Relaxed structures: R-3m Ba3V2O8(01-12) on Pnma SrHfO3(001)

1 cell of Ba3V2O8(01-12) on 1 of SrHfO3(001), with [2-1-10] along [100]; the film is strained by +4.0% and +0.5% in the plane and −1.4% along its normal. The learned potential PET-MAD placed the film on the substrate, for up to three pairs of terminations. DFT then relaxed up to 6 Å on each side of the interface, with the rest of the substrate held and the rest of the film rigid, and the same atoms of each slab alone.

The interface (12 Ba, 14 Hf, 74 O, 14 Sr and 8 V atoms), relaxed in r2SCAN+rVV10:
122
Lattice="5.779 0 0 0 8.1463 0 0 0 51.2" pbc="T T F"
O 1.903 0.051 6.603
O 1.902 4.026 6.603
O 5.577 6.112 7.133
Sr 3.018 6.114 7.309
Sr 3.037 2.041 7.465
O 5.605 2.039 7.552
Hf 0.235 4.12 7.564
Hf 0.235 8.103 7.563
O 4.115 4.258 8.72
O 4.116 7.964 8.72
O 1.126 4.311 9.292
O 1.126 7.907 9.29
O 2.74 2.038 9.993
Hf 2.921 0.008 10.366
Sr 0.147 2.038 10.424
Hf 2.921 4.067 10.366
Sr 5.608 6.111 10.411
O 2.985 6.111 10.755
O 4.516 0.291 11.654
O 4.516 3.782 11.654
O 1.627 0.291 12.018
O 1.627 3.782 12.018
O 0.079 6.11 12.884
Sr 3.031 2.037 13.247
Hf 0 0 13.277
Hf 0 4.073 13.277
Sr 2.748 6.11 13.306
O 5.7 2.037 13.669
O 4.152 4.364 14.535
O 4.152 7.855 14.535
O 1.263 4.364 14.899
O 1.263 7.855 14.899
O 2.81 2.037 15.764
Sr 5.638 6.11 16.127
Hf 2.889 0 16.157
Sr 0.141 2.037 16.187
Hf 2.889 4.073 16.157
O 2.969 6.11 16.55
O 4.516 0.291 17.416
O 4.516 3.782 17.416
O 1.627 0.291 17.779
O 1.627 3.782 17.779
O 0.079 6.11 18.645
Hf 0 0 19.038
Sr 3.031 2.037 19.008
Hf 0 4.073 19.038
Sr 2.748 6.11 19.068
O 5.7 2.037 19.431
O 4.152 4.364 20.296
O 4.152 7.855 20.296
O 1.263 4.354 20.679
O 1.273 7.871 20.677
O 2.793 2.035 21.53
Sr 0.191 1.964 21.891
Hf 2.861 4.065 21.935
Sr 5.619 6.129 21.868
Hf 2.911 0.013 21.956
O 3.002 6.104 22.291
O 4.662 3.795 22.972
O 4.682 0.188 23.058
O 1.743 0.222 23.628
O 1.753 3.875 23.682
O 0.124 6.059 24.549
Hf 5.601 4.008 24.635
Sr 2.664 6.177 24.744
Hf 5.707 0.038 24.798
O 0.142 2.052 25.124
Sr 2.785 2.018 25.254
O 4.057 4.257 25.849
O 4.058 8.026 25.85
O 1.246 7.571 26.564
Ba 4.716 6.191 27.526
O 2.08 1.844 27.705
V 1.707 0.239 28.061
O 0.227 4.493 29.021
O 3.028 7.797 28.985
O 0.351 0.118 29.107
Ba 4.43 2.292 29.104
O 3.117 4.645 29.094
V 1.662 4.393 29.95
O 1.743 2.893 30.765
Ba 4.489 6.179 30.979
O 1.578 5.669 31.101
O 4.481 0.981 31.493
Ba 1.596 0.383 31.622
O 4.518 3.749 32.01
V 4.49 2.203 32.711
O 0.11 6.75 33.339
O 3.092 6.751 33.339
Ba 1.603 4.391 33.521
O 0.112 2.035 33.706
O 3.091 2.031 33.706
V 4.49 6.583 34.336
O 4.49 5.061 35.096
Ba 1.602 0.266 35.357
O 4.489 7.797 35.537
O 1.603 3.188 35.955
Ba 4.49 2.573 36.138
O 1.598 5.923 36.405
V 1.601 4.398 37.159
O 0.202 0.8 37.787
O 2.999 0.799 37.786
Ba 4.492 6.586 37.969
O 0.201 4.226 38.154
O 3.001 4.23 38.153
V 1.601 0.632 38.784
O 1.601 7.256 39.532
Ba 4.495 2.491 39.868
O 1.598 1.869 39.974
O 4.493 5.415 40.439
Ba 1.602 4.807 40.536
O 4.487 0.009 40.904
V 4.491 6.62 41.664
Ba 1.611 0.629 42.305
O 0.158 3.106 42.344
O 3.046 3.114 42.323
O 0.179 6.416 42.545
O 3.023 6.411 42.541
V 4.483 2.861 43.305
O 4.467 1.276 43.803
Ba 1.601 4.692 43.997
O 4.471 3.981 44.578

The strained slab of R-3m Ba3V2O8(01-12) alone (12 Ba, 32 O and 8 V atoms), relaxed in r2SCAN+rVV10:
52
Lattice="5.779 0 0 0 8.1463 0 0 0 30.72" pbc="T T F"
O 1.968 7.049 6.523
Ba 4.506 6.291 7.094
O 2.179 1.581 7.28
V 1.787 0.03 7.771
O 0.192 8.06 8.512
O 0.109 4.557 8.563
O 3.039 4.637 8.599
Ba 4.33 2.221 8.819
O 3.018 7.803 8.954
V 1.573 4.385 9.46
O 1.648 2.846 10.21
Ba 4.467 6.14 10.587
O 1.521 5.587 10.687
Ba 1.567 0.341 11.24
O 4.501 0.941 11.154
O 4.468 3.704 11.595
V 4.476 2.18 12.341
O 0.095 6.727 12.969
O 3.077 6.728 12.969
Ba 1.588 4.368 13.151
O 0.097 2.012 13.336
O 3.076 2.008 13.336
V 4.476 6.561 13.966
O 4.475 5.038 14.726
Ba 1.587 0.243 14.987
O 4.474 7.774 15.166
O 1.588 3.165 15.585
Ba 4.475 2.55 15.768
O 1.583 5.9 16.035
V 1.586 4.375 16.789
O 0.187 0.777 17.417
O 2.984 0.776 17.416
Ba 4.477 6.563 17.599
O 0.186 4.203 17.784
O 2.986 4.207 17.783
V 1.586 0.609 18.413
O 1.587 7.233 19.162
Ba 4.48 2.468 19.498
O 1.583 1.847 19.604
O 4.479 5.392 20.069
Ba 1.587 4.785 20.166
O 4.472 8.132 20.534
V 4.476 6.597 21.294
Ba 1.597 0.606 21.935
O 0.143 3.083 21.973
O 3.031 3.091 21.953
O 0.164 6.393 22.175
O 3.008 6.388 22.171
V 4.468 2.839 22.935
O 4.452 1.253 23.433
Ba 1.586 4.669 23.627
O 4.456 3.958 24.208

The interface (12 Ba, 14 Hf, 74 O, 14 Sr and 8 V atoms), relaxed in r2SCAN+rVV10:
122
Lattice="5.779 0 0 0 8.1463 0 0 0 51.2" pbc="T T F"
O 3.834 0.053 6.528
O 1.865 3.99 6.639
O 0.08 6.12 7.227
Sr 2.809 6.144 7.456
Sr 2.91 2.06 7.557
Hf 0.217 4.112 7.643
Hf 5.471 8.093 7.561
O 5.69 2.034 7.72
O 4.085 4.314 8.746
O 1.469 7.964 8.949
O 4.405 7.778 9.143
O 1.128 4.251 9.369
O 2.846 2.035 10.09
Hf 2.93 4.072 10.45
Hf 2.866 0.001 10.462
Sr 0.105 2.029 10.457
Sr 5.72 6.144 10.472
O 2.874 6.103 10.853
O 4.516 0.291 11.731
O 4.516 3.782 11.731
O 1.627 0.291 12.095
O 1.627 3.782 12.095
O 0.079 6.11 12.961
Sr 3.031 2.037 13.323
Hf 0 0 13.353
Hf 0 4.073 13.353
Sr 2.748 6.11 13.383
O 5.7 2.037 13.746
O 4.152 4.364 14.612
O 4.152 7.855 14.612
O 1.263 4.364 14.976
O 1.263 7.855 14.976
O 2.81 2.037 15.841
Hf 2.889 0 16.234
Hf 2.889 4.073 16.234
Sr 5.638 6.11 16.204
Sr 0.141 2.037 16.264
O 2.969 6.11 16.627
O 4.516 0.291 17.493
O 4.516 3.782 17.493
O 1.627 0.291 17.856
O 1.627 3.782 17.856
O 0.079 6.11 18.722
Hf 0 0 19.115
Sr 3.031 2.037 19.085
Hf 0 4.073 19.115
Sr 2.748 6.11 19.145
O 5.7 2.037 19.508
O 4.152 4.364 20.373
O 4.152 7.855 20.373
O 1.263 4.354 20.755
O 1.274 7.87 20.753
O 2.793 2.035 21.607
Sr 5.62 6.129 21.945
Hf 2.911 0.013 22.033
Sr 0.191 1.963 21.968
Hf 2.861 4.064 22.012
O 3.002 6.104 22.368
O 4.662 3.794 23.049
O 4.682 0.188 23.135
O 1.742 0.221 23.705
O 1.752 3.876 23.758
O 0.123 6.059 24.629
Hf 5.6 4.007 24.712
Sr 2.663 6.177 24.821
Hf 5.706 0.039 24.875
O 0.143 2.052 25.202
Sr 2.783 2.017 25.332
O 4.055 4.255 25.926
O 4.057 8.027 25.926
O 1.246 7.573 26.64
Ba 4.717 6.19 27.601
O 2.08 1.845 27.784
V 1.708 0.239 28.138
O 0.229 4.495 29.096
O 3.029 7.796 29.06
O 0.352 0.118 29.184
Ba 4.432 2.294 29.18
O 3.118 4.645 29.171
V 1.663 4.395 30.026
O 1.741 2.895 30.843
Ba 4.486 6.184 31.054
O 1.579 5.672 31.177
O 4.481 0.985 31.569
Ba 1.594 0.386 31.699
O 4.518 3.753 32.086
V 4.49 2.207 32.787
O 0.11 6.754 33.414
O 3.091 6.755 33.415
Ba 1.602 4.394 33.597
O 0.111 2.038 33.781
O 3.09 2.035 33.781
V 4.49 6.587 34.411
O 4.489 5.065 35.171
Ba 1.602 0.269 35.432
O 4.489 7.801 35.612
O 1.602 3.191 36.03
Ba 4.489 2.576 36.214
O 1.598 5.926 36.481
V 1.601 4.402 37.235
O 0.202 0.803 37.863
O 2.999 0.802 37.862
Ba 4.492 6.589 38.044
O 0.201 4.23 38.229
O 3.001 4.234 38.229
V 1.601 0.635 38.859
O 1.601 7.259 39.607
Ba 4.495 2.494 39.943
O 1.597 1.873 40.05
O 4.493 5.419 40.515
Ba 1.602 4.811 40.611
O 4.486 0.012 40.98
V 4.491 6.624 41.74
Ba 1.611 0.633 42.38
O 0.158 3.109 42.419
O 3.046 3.117 42.399
O 0.178 6.419 42.621
O 3.023 6.415 42.616
V 4.483 2.865 43.38
O 4.467 1.28 43.879
Ba 1.601 4.696 44.072
O 4.471 3.984 44.654
